Relaxed surfaces of B2AsP (I-42d)

Miller indices refer to the conventional cell with roughly a = 4.7 Å, c = 9.3 Å. A slab's termination, or an adsorbate's site, needn't be the most stable one. Unless it was free, the lattice is the bulk crystal's, which may come from another functional.

A (110) slab (8 As, 16 B and 8 P atoms), relaxed in r2SCAN+rVV10:
32
Lattice="5.6918 0 0 -1.8896 5.369 0 0 0 25.5145" pbc="T T F"
As 1.945 2.64 6.796
P 0.014 0.003 6.89
B 2.137 4.584 7.328
B 0.143 1.861 7.381
P 4.692 2.727 8.631
B -0.998 4.673 8.571
As 2.796 0.034 8.65
B 2.844 2.085 8.686
B 0.009 2.079 10.23
As 5.661 0.018 10.284
P 1.867 2.711 10.275
B 1.839 4.672 10.368
P 2.809 0.025 11.939
B 2.781 1.988 11.87
As 4.712 2.71 11.935
B -0.941 4.771 11.994
B 1.904 4.771 13.52
P 5.655 0.025 13.575
B -0.065 1.988 13.644
As 1.866 2.71 13.58
B -1.007 4.672 15.147
As 2.815 0.018 15.231
P 4.713 2.711 15.239
B 2.855 2.079 15.284
B -0.002 2.085 16.828
As 5.642 0.034 16.864
P 1.846 2.727 16.884
B 1.848 4.673 16.943
B 2.989 1.861 18.133
B -0.709 4.584 18.187
P 2.86 0.003 18.624
As -0.901 2.64 18.719

A (211) slab (12 As, 24 B and 12 P atoms), relaxed in r2SCAN+rVV10 with the first 18 atoms held:
48
Lattice="5.6918 0 0 -0.0116 8.6995 0 0 0 25.8447" pbc="T T F"
B 3.817 8.008 10.784
As 4.735 4.348 11
B 2.802 4.993 11.329
As 3.791 1.241 11.508
B 1.857 1.931 11.724
P 2.834 6.834 12.015
B 0.971 7.432 12.194
P 1.89 3.727 12.523
B 0.026 4.279 12.814
As 0.945 0.619 13.031
B 4.703 1.264 13.359
As 5.68 6.212 13.538
B 3.747 6.902 13.754
P 4.735 3.105 14.046
B 2.872 3.703 14.225
P 3.779 8.697 14.553
B 1.927 0.55 14.844
As 2.834 5.59 15.061
As 0.815 2.752 6.901
As 0.134 0.33 7.245
B 4.891 3.679 7.63
P 4.817 5.594 7.807
B 4.047 0.694 8.002
P 3.688 2.486 8.46
B 3.126 6.109 8.455
B 1.844 3.003 8.741
As 2.844 8.052 8.909
B 0.906 0.036 9.243
As 1.851 4.936 9.438
B 5.647 5.671 9.672
P 0.934 1.847 10.001
B 4.777 2.459 10.186
P -0.008 7.464 10.453
B 0.9 6.219 15.417
As 1.928 2.474 15.554
B 5.668 3.175 15.737
P 0.903 8.057 16.096
B 4.748 8.672 16.294
P 5.615 4.97 16.603
B 3.75 5.571 16.903
As 4.78 1.875 17.078
B 2.896 2.522 17.424
B 2.041 8.409 17.605
As 3.839 7.472 17.803
B 0.976 4.143 17.998
P 2.82 4.343 18.135
B 0.567 2.484 18.284
P 1.974 1.304 18.698

A (102) slab (14 As, 28 B and 14 P atoms), relaxed in r2SCAN+rVV10:
56
Lattice="4.6521 0 0 0 13.1481 0 0 0 23.8621" pbc="T T F"
As 0.026 9.838 6.812
As 0.054 13.145 6.789
P 0.033 3.309 6.871
P 0.002 6.575 6.895
B 3.733 1.708 7.306
B 3.765 4.925 7.332
B 3.69 8.153 7.395
B 3.66 11.511 7.369
As 2.255 1.635 8.63
B 1.038 3.29 8.632
As 2.251 4.936 8.626
B 1.115 6.64 8.581
P 2.256 8.219 8.645
B 1.197 9.853 8.623
P 2.26 11.494 8.648
B 1.118 13.077 8.675
B 3.445 11.555 10.244
B 3.531 1.635 10.289
P 4.603 3.282 10.275
B 3.449 4.87 10.347
As 4.611 6.572 10.288
B 3.365 8.216 10.303
As 4.612 9.856 10.279
P 4.604 13.14 10.268
As 2.275 1.636 11.922
B 1.111 3.339 11.866
P 2.273 4.922 11.923
B 1.199 6.567 11.931
P 2.273 8.211 11.939
As 2.275 11.497 11.94
B 1.026 13.141 11.931
B 1.111 9.794 11.996
B 3.449 8.263 13.515
B 3.445 1.578 13.618
As 4.612 3.277 13.583
B 3.365 4.917 13.559
As 4.611 6.561 13.574
P 4.603 9.851 13.588
B 3.531 11.498 13.573
P 4.604 13.141 13.594
B 1.118 0.056 15.187
P 2.26 1.639 15.214
B 1.197 3.28 15.24
P 2.256 4.914 15.217
As 2.251 8.197 15.236
B 1.038 9.843 15.23
As 2.255 11.498 15.233
B 1.115 6.493 15.281
B 3.66 1.622 16.494
B 3.69 4.98 16.467
B 3.765 8.208 16.53
B 3.733 11.425 16.556
P 0.002 6.558 16.967
P 0.033 9.824 16.992
As 0.026 3.295 17.05
As 0.054 13.136 17.074

A (100) slab (10 As, 20 B and 10 P atoms), relaxed in r2SCAN+rVV10:
40
Lattice="4.6521 0 0 0 9.29 0 0 0 25.5102" pbc="T T F"
B 4.236 8.608 7.447
B 0.744 0.591 7.47
As 2.134 4.86 7.917
P 0.021 2.226 8.068
As 0.211 6.791 8.11
P 2.471 9.243 8.129
B 3.476 1.206 9.235
B 1.074 3.532 9.155
B 3.435 5.802 9.288
B 1.309 8.121 9.306
As 2.304 2.386 10.406
P 4.619 4.627 10.377
As 0.004 0.009 10.474
P 2.36 6.96 10.463
B 1.154 5.788 11.479
B 3.569 3.499 11.584
B 3.417 8.126 11.626
B 1.167 1.198 11.674
P 2.326 0.03 12.755
P 0 2.342 12.755
As 2.326 4.646 12.755
As 0 6.94 12.755
B 3.485 1.198 13.837
B 1.083 3.499 13.926
B 1.235 8.126 13.884
B 3.498 5.788 14.031
As 4.648 0.009 15.036
P 2.292 6.96 15.048
As 2.348 2.386 15.105
P 0.033 4.627 15.133
B 1.217 5.802 16.222
B 3.344 8.121 16.205
B 1.176 1.206 16.275
B 3.578 3.532 16.356
P 4.631 2.226 17.442
As 4.441 6.791 17.4
P 2.181 9.243 17.381
As 2.518 4.86 17.593
B 3.908 0.591 18.041
B 0.416 8.608 18.063

A (116) slab (16 As, 32 B and 16 P atoms), relaxed in r2SCAN+rVV10 with the first 26 atoms held:
64
Lattice="6.579 0 0 0 10.9071 0 0 0 24.0624" pbc="T T F"
B 4.995 0.431 10.118
B 1.584 0.54 10.066
B 3.229 5.884 10.118
B 0.061 5.994 10.066
P 0 0.98 11.143
As 3.29 0.98 11.143
P 1.645 6.434 11.143
As 4.934 6.434 11.143
B 6.518 2.908 11.519
B 3.35 3.018 11.467
B 1.705 8.361 11.519
B 4.874 8.471 11.467
As 1.645 3.457 12.544
P 4.934 3.457 12.544
As 0 8.911 12.544
P 3.29 8.911 12.544
B 0.061 0.041 12.868
B 4.995 5.385 12.92
B 1.584 5.495 12.868
B 3.229 10.839 12.92
P 1.645 0.481 13.945
As 4.934 0.481 13.945
P 0 5.934 13.945
As 3.29 5.934 13.945
B 4.874 2.518 14.269
B 3.35 7.972 14.269
As 1.224 4.424 6.799
As 0.421 9.878 6.799
P 5.341 4.481 6.896
P 2.883 9.934 6.896
B 3.171 0.717 7.6
B 0.106 0.762 7.571
B 1.539 6.216 7.571
B 5.053 6.17 7.6
As 4.931 1.467 8.259
P 1.64 1.571 8.326
As 3.293 6.92 8.259
P 0.005 7.025 8.326
B 4.916 3.532 8.626
B 3.308 8.986 8.626
B 1.66 3.471 8.69
B 6.564 8.925 8.69
P 3.291 3.972 9.684
P 4.933 9.426 9.684
As 6.573 3.956 9.773
As 1.651 9.41 9.773
B 1.704 2.408 14.352
B 6.52 7.861 14.352
P 3.31 2.944 15.353
As 0.016 3.042 15.394
P 4.914 8.397 15.353
As 1.629 8.496 15.394
B 0.064 5.096 15.721
B 1.58 10.55 15.721
B 3.287 4.847 15.752
B 4.936 10.3 15.752
B 4.063 1.728 16.643
B 4.161 7.181 16.643
P 6.507 0.014 16.732
B 5.777 1.721 16.678
P 1.717 5.468 16.732
B 2.447 7.175 16.678
As 4.953 5.395 16.922
As 3.27 10.848 16.922

A (001) slab (12 As, 24 B and 12 P atoms), relaxed in r2SCAN+rVV10:
48
Lattice="4.6521 0 0 0 9.3042 0 0 0 27.815" pbc="T T F"
B 4.394 0.868 7.513
B 0.736 8.794 7.479
As 2.05 4.396 7.885
As 2.532 0.116 8.122
P 0.012 7.133 8.063
P 0.218 2.579 8.181
B 1.05 5.8 9.14
B 3.462 3.512 9.202
B 1.078 1.153 9.29
B 3.537 8.105 9.321
P 4.572 4.699 10.363
As 2.274 6.931 10.394
As 2.337 2.335 10.464
P 4.628 9.286 10.476
B 1.104 3.599 11.547
B 3.477 1.074 11.618
B 3.446 5.734 11.58
B 1.141 8.197 11.591
As 4.621 2.345 12.75
P 2.285 4.657 12.735
As 4.613 6.972 12.749
P 2.299 9.292 12.752
B 1.214 1.165 13.904
B 3.355 3.489 13.907
B 1.214 5.814 13.911
B 3.376 8.141 13.907
As 4.613 0.006 15.066
P 2.285 2.321 15.08
As 4.621 4.633 15.065
P 2.299 6.99 15.063
B 3.446 1.244 16.235
B 3.477 5.904 16.197
B 1.141 8.085 16.224
B 1.104 3.379 16.268
P 4.628 6.996 17.339
As 2.274 0.047 17.421
As 2.337 4.643 17.351
P 4.572 2.279 17.452
B 1.078 5.825 18.525
B 3.537 8.178 18.494
B 3.462 3.466 18.613
B 1.05 1.178 18.675
P 0.218 4.4 19.634
As 2.532 6.862 19.693
P 0.012 9.149 19.752
As 2.05 2.583 19.93
B 4.394 6.11 20.302
B 0.736 7.488 20.336

A (100) slab (20 As, 40 B and 20 P atoms), relaxed in r2SCAN+rVV10:
80
Lattice="9.29 0 0 0 9.3042 0 0 0 25.5102" pbc="T T F"
B 5.277 1.686 7.519
B 4.018 2.834 7.488
B 7.58 4.131 7.48
B 6.321 5.276 7.514
As 0.223 0.184 7.916
As 2.121 6.809 7.912
P 4.622 0.017 8.084
As 2.183 2.142 8.113
P 6.997 2.394 8.103
P 4.608 4.574 8.108
As 0.125 4.827 8.099
P 6.975 6.94 8.088
B 5.803 8.136 9.117
B 8.216 1.252 9.17
B 3.398 5.73 9.17
B 1.171 8.143 9.244
B 3.468 1.035 9.325
B 1.153 3.49 9.323
B 5.81 3.491 9.321
B 8.15 5.94 9.321
As 7.002 9.3 10.349
P 9.283 2.335 10.419
P 2.323 4.644 10.405
P 0.022 7.031 10.426
As 4.61 6.982 10.367
P 2.307 9.252 10.443
As 4.62 2.304 10.507
As 6.999 4.673 10.518
B 1.15 1.15 11.494
B 1.172 5.829 11.485
B 8.139 3.386 11.631
B 3.468 3.585 11.599
B 8.137 8.082 11.57
B 3.483 8.207 11.602
B 5.838 1.14 11.664
B 5.778 5.837 11.677
As 2.317 2.33 12.747
P 6.967 7.01 12.733
P 4.669 0 12.755
As 9.278 0 12.755
P 6.967 2.295 12.777
As 0.024 4.652 12.755
P 4.626 4.652 12.755
As 2.317 6.975 12.764
B 5.778 3.467 13.834
B 5.838 8.165 13.846
B 3.483 1.098 13.908
B 8.137 1.222 13.94
B 3.468 5.719 13.911
B 8.139 5.918 13.879
B 1.172 3.475 14.025
B 1.15 8.154 14.016
As 6.999 4.631 14.992
As 4.62 7.001 15.004
P 2.307 0.052 15.067
P 0.022 2.273 15.084
As 4.61 2.323 15.143
P 2.323 4.66 15.105
P 9.283 6.969 15.092
As 7.002 0.005 15.161
B 8.15 3.364 16.189
B 1.153 5.814 16.187
B 5.81 5.813 16.189
B 3.468 8.269 16.186
B 1.171 1.161 16.267
B 3.398 3.574 16.34
B 8.216 8.052 16.34
B 5.803 1.168 16.393
P 6.975 2.364 17.422
As 0.125 4.477 17.411
P 4.608 4.73 17.402
P 6.997 6.91 17.407
As 2.183 7.162 17.397
P 4.622 9.287 17.426
As 2.121 2.495 17.598
As 0.223 9.12 17.594
B 6.321 4.028 17.997
B 7.58 5.174 18.03
B 4.018 6.47 18.022
B 5.277 7.618 17.991

A (101) slab (12 As, 24 B and 12 P atoms), relaxed in r2SCAN+rVV10 with the first 20 atoms held:
48
Lattice="5.6918 0 0 -1.8896 8.4918 0 0 0 26.879" pbc="T T F"
B 2.878 2.628 11.1
B -0.913 6.874 11.1
As 0.945 2.126 11.62
As 2.846 6.371 11.62
B -0.038 3.84 12.216
B 1.863 8.086 12.216
P 3.791 3.4 12.66
P 0 7.646 12.66
B 0.907 0.774 13.18
B 2.808 5.02 13.18
P 4.735 0.428 13.699
P 0.945 4.674 13.699
B 3.823 2.111 14.143
B 0.032 6.357 14.143
As 1.89 1.702 14.739
As 3.791 5.948 14.739
B 0.977 3.479 15.259
B 2.878 7.725 15.259
As 4.735 2.977 15.779
As 0.945 7.223 15.779
As -0.943 5.43 7.288
B 1.036 5.284 7.701
B 1.452 3.716 8.219
B 3.893 6.944 8.277
P -0.026 2.573 8.408
P 1.982 6.775 8.442
B 4.633 4.155 8.992
B 0.984 8.222 9.189
P 2.827 3.813 9.538
P -0.895 8.107 9.488
B 0.09 1.316 9.93
B 1.903 5.468 10.048
As 3.84 0.873 10.524
As -0.058 5.092 10.575
B 3.744 4.675 16.347
B 1.848 0.459 16.405
P 5.659 0.027 16.844
P 1.887 4.24 16.803
B 0.973 5.868 17.316
B 4.67 1.633 17.403
P -0.871 5.54 17.835
P 2.802 1.339 17.86
B 3.622 7.002 18.032
B 1.874 2.995 18.319
B 4.495 4.117 19.04
As -0.037 2.47 19.07
As 1.992 6.524 19.069
As 2.71 4.208 19.895
